Relaxed structures from a DFT study of these cases:
- bis(acetylacetonato)dicarbonylruthenium adsorbed on Cu2O(100) with 5.6 bridging OH per nm² (a model of copper's native oxide)
- the reaction O-H* + Ru(acac)2(CO)2 → O-Ru(acac)(CO)2* + Hacac (Ru(acac)2(CO)2 = bis(acetylacetonato)dicarbonylruthenium) on Cu2O(100) with 5.6 bridging OH per nm² (a model of copper's native oxide)
- the reaction Ru(acac)2(CO)2 → Ru(acac)(CO)2* + acac* (Ru(acac)2(CO)2 = bis(acetylacetonato)dicarbonylruthenium) on Cu2O(100) with 5.6 bridging OH per nm² (a model of copper's native oxide)
- the reaction Ru(acac)2(CO)2 → Ru(acac)2(CO)* + CO (Ru(acac)2(CO)2 = bis(acetylacetonato)dicarbonylruthenium) on Cu2O(100) with 5.6 bridging OH per nm² (a model of copper's native oxide)

They can include metastable forms and reference structures, such as a clean host or a free molecule. Learned potentials proposed many of the starting structures, and made any amorphous part.

A slab (C12Cu64H30O46Ru), relaxed in r2SCAN+rVV10 with the first 56 atoms held:
153
Lattice="11.9648 0 0 0 11.9648 0 0 0 32.5" pbc="T T F"
H 2.984 0.804 6.008
H 8.967 0.816 6.012
H 5.975 3.802 6.002
H 11.955 3.81 6.005
H 2.991 6.791 6.003
H 8.97 6.787 6
H -0.001 9.783 6.015
H 5.982 9.79 6.003
O 5.976 2.989 6.521
O 11.957 2.994 6.521
O 2.989 5.976 6.522
O 8.971 5.975 6.521
O 5.98 8.975 6.521
O 11.962 8.967 6.53
O 2.984 11.954 6.526
O 8.966 11.963 6.525
Cu 1.565 0.014 7.71
Cu 4.402 0.014 7.711
Cu 7.549 0.019 7.712
Cu 10.384 0.017 7.71
Cu 1.411 3.013 7.706
Cu 4.558 3.011 7.706
Cu 7.394 3.013 7.707
Cu 10.54 3.014 7.707
Cu 1.57 6.001 7.706
Cu 4.406 5.999 7.708
Cu 7.552 5.999 7.706
Cu 10.388 6.001 7.708
Cu 1.416 8.988 7.714
Cu 4.563 8.997 7.706
Cu 7.397 8.995 7.708
Cu 10.542 8.988 7.713
O 5.975 0.001 8.656
O 2.984 2.988 8.651
O 8.967 2.99 8.653
O 5.98 5.982 8.652
O 11.962 5.983 8.652
O 2.992 8.972 8.655
O 8.968 8.971 8.656
O 11.957 11.963 8.655
Cu 2.983 1.487 9.714
Cu 5.978 1.505 9.71
Cu 8.969 1.488 9.714
Cu 11.958 1.503 9.708
Cu 2.985 4.491 9.708
Cu 5.98 4.481 9.716
Cu 8.97 4.493 9.71
Cu 11.96 4.482 9.714
Cu 2.989 7.469 9.715
Cu 5.978 7.486 9.708
Cu 8.969 7.469 9.718
Cu 11.961 7.485 9.71
Cu 2.986 10.476 9.71
Cu 5.977 10.464 9.718
Cu 8.969 10.476 9.71
Cu 11.958 10.46 9.715
O 0.038 2.989 10.79
O 5.998 2.99 10.793
O 2.939 5.979 10.792
O 8.91 5.977 10.794
O 6.03 8.97 10.785
O 11.938 8.969 10.784
O 2.948 11.964 10.788
O 9.032 11.963 10.792
Cu 4.462 0.002 11.831
Cu 7.522 0.015 11.84
Cu 7.507 2.968 11.849
Cu 1.485 8.981 11.818
Cu 4.519 8.963 11.832
Cu 7.54 8.97 11.844
Cu 1.484 -0.001 11.904
Cu 10.5 0.005 11.907
Cu 1.53 3.011 11.868
Cu 4.515 3.019 11.876
Cu 10.52 2.981 11.87
Cu 7.406 5.945 11.864
Cu 10.394 5.943 11.878
Cu 1.456 5.969 11.885
Cu 4.405 5.971 11.895
Cu 10.473 8.961 11.882
O 5.988 0.03 12.853
O 9.013 2.966 12.913
O 3.024 3.088 12.946
O 5.906 5.91 12.946
O 11.901 5.91 12.929
O 2.995 8.963 12.852
O 0.012 0.015 13.01
O 9.003 8.966 12.965
Cu 3.02 1.474 13.821
Cu 2.751 7.423 13.825
Cu 6.124 7.513 13.813
Cu 6.197 10.411 13.758
Cu 2.958 10.526 13.813
Cu 9.037 1.412 13.888
Cu 6.051 1.558 13.858
Cu 0.129 4.377 13.918
Cu 6.015 4.351 13.909
Cu 8.852 4.529 13.858
Cu 2.923 4.669 13.891
Cu 8.868 7.374 13.873
Cu 11.939 7.494 13.86
Cu 0.052 10.38 13.921
Cu 9.015 10.554 13.897
Cu 0.168 1.578 13.962
O 6.317 8.974 14.895
O 2.994 0.018 14.954
O 8.656 5.94 15.026
O 11.926 8.913 15.028
O 9.034 0.012 15.09
O 6.095 2.929 15.099
O 0.214 2.999 15.141
O 2.887 6.079 15.162
H 5.464 9.051 15.409
H 3.836 11.932 15.425
H 6.972 2.941 15.508
H 3.792 6.27 15.465
H 9.871 0.002 15.571
H 0.72 8.803 15.629
H 1.034 3.048 15.656
H 9.377 5.924 15.667
O 4.009 9.246 16.038
O 10.983 5.589 16.734
H 5.59 11.216 16.695
H 4.562 1.671 16.848
C 0.164 5.7 16.751
H 2.782 1.535 16.874
O 2.44 3.959 16.978
H 6.598 6.493 16.971
O 1.81 8.004 16.958
Ru 1.965 5.962 17.125
C 3.963 9.864 17.12
C 3.648 1.981 17.358
C 3.564 3.475 17.359
C 5.178 10.659 17.543
O 3.929 6.431 17.569
C 4.698 4.191 17.755
C 4.861 5.575 17.765
H 5.96 9.952 17.835
C 6.225 6.167 17.949
C 1.872 8.846 17.945
H 5.574 3.596 17.971
C 2.846 9.819 18.005
H 3.702 1.627 18.391
H 6.932 5.449 18.359
H 4.984 11.329 18.378
H 6.164 7.049 18.586
H 11.902 8.273 18.66
H 2.827 10.502 18.844
C 1.492 5.726 18.878
C 0.84 8.753 19.037
H 0.592 9.748 19.408
H 1.213 8.174 19.884
O 1.23 5.51 19.975

A slab (Cu64H16O40), relaxed in r2SCAN+rVV10 with the first 56 atoms held:
120
Lattice="11.9648 0 0 0 11.9648 0 0 0 32.5" pbc="T T F"
H 2.984 0.804 6.008
H 8.967 0.816 6.012
H 5.975 3.802 6.002
H 11.955 3.81 6.005
H 2.991 6.791 6.003
H 8.97 6.787 6
H -0.001 9.783 6.015
H 5.982 9.79 6.003
O 5.976 2.989 6.521
O 11.957 2.994 6.521
O 2.989 5.976 6.522
O 8.971 5.975 6.521
O 5.98 8.975 6.521
O 11.962 8.967 6.53
O 2.984 11.954 6.526
O 8.966 11.963 6.525
Cu 1.565 0.014 7.71
Cu 4.402 0.014 7.711
Cu 7.549 0.019 7.712
Cu 10.384 0.017 7.71
Cu 1.411 3.013 7.706
Cu 4.558 3.011 7.706
Cu 7.394 3.013 7.707
Cu 10.54 3.014 7.707
Cu 1.57 6.001 7.706
Cu 4.406 5.999 7.708
Cu 7.552 5.999 7.706
Cu 10.388 6.001 7.708
Cu 1.416 8.988 7.714
Cu 4.563 8.997 7.706
Cu 7.397 8.995 7.708
Cu 10.542 8.988 7.713
O 5.975 0.001 8.656
O 2.984 2.988 8.651
O 8.967 2.99 8.653
O 5.98 5.982 8.652
O 11.962 5.983 8.652
O 2.992 8.972 8.655
O 8.968 8.971 8.656
O 11.957 11.963 8.655
Cu 2.983 1.487 9.714
Cu 5.978 1.505 9.71
Cu 8.969 1.488 9.714
Cu 11.958 1.503 9.708
Cu 2.985 4.491 9.708
Cu 5.98 4.481 9.716
Cu 8.97 4.493 9.71
Cu 11.96 4.482 9.714
Cu 2.989 7.469 9.715
Cu 5.978 7.486 9.708
Cu 8.969 7.469 9.718
Cu 11.961 7.485 9.71
Cu 2.986 10.476 9.71
Cu 5.977 10.464 9.718
Cu 8.969 10.476 9.71
Cu 11.958 10.46 9.715
O 5.974 2.991 10.791
O 11.96 2.99 10.786
O 2.999 5.977 10.789
O 8.977 5.978 10.792
O 5.968 8.971 10.791
O 11.942 8.97 10.793
O 2.993 11.962 10.791
O 8.98 11.962 10.789
Cu 4.491 0.002 11.858
Cu 1.488 2.982 11.858
Cu 4.487 2.985 11.872
Cu 7.471 2.988 11.858
Cu 10.473 2.986 11.863
Cu 1.511 5.977 11.866
Cu 4.492 5.975 11.862
Cu 7.491 5.978 11.874
Cu 10.471 5.98 11.865
Cu 1.468 8.97 11.867
Cu 4.47 8.963 11.86
Cu 7.454 8.969 11.873
Cu 10.452 8.967 11.872
Cu 1.506 11.959 11.87
Cu 7.493 11.959 11.867
Cu 10.471 11.959 11.867
O 5.991 0.002 12.923
O 2.983 2.976 12.926
O 8.973 2.985 12.92
O 0.01 5.98 12.923
O 5.989 5.974 12.932
O 2.97 8.965 12.928
O 8.952 8.97 12.936
O 0.008 11.96 12.931
Cu 3.014 1.401 13.868
Cu 8.993 1.418 13.873
Cu 0.023 1.57 13.874
Cu 6.002 1.574 13.873
Cu 0.033 4.406 13.869
Cu 6.004 4.4 13.878
Cu 2.985 4.554 13.863
Cu 8.994 4.553 13.871
Cu 3.001 7.389 13.872
Cu 8.974 7.397 13.88
Cu 5.96 7.549 13.875
Cu 0.01 7.551 13.871
Cu 5.955 10.394 13.869
Cu 11.96 10.386 13.875
Cu 3.034 10.536 13.879
Cu 8.978 10.542 13.882
O 8.948 0.003 15.055
O 0.007 2.99 15.058
O 5.967 2.985 15.066
O 2.981 5.968 15.057
O 8.959 5.969 15.051
O 5.968 8.973 15.05
O 11.929 8.967 15.059
O 3.022 11.955 15.067
H 3.849 0.022 15.564
H 0.822 2.988 15.576
H 6.774 2.983 15.596
H 3.804 5.94 15.561
H 9.759 5.976 15.591
H 0.769 8.972 15.592
H 5.153 8.974 15.567
H 9.743 11.961 15.602
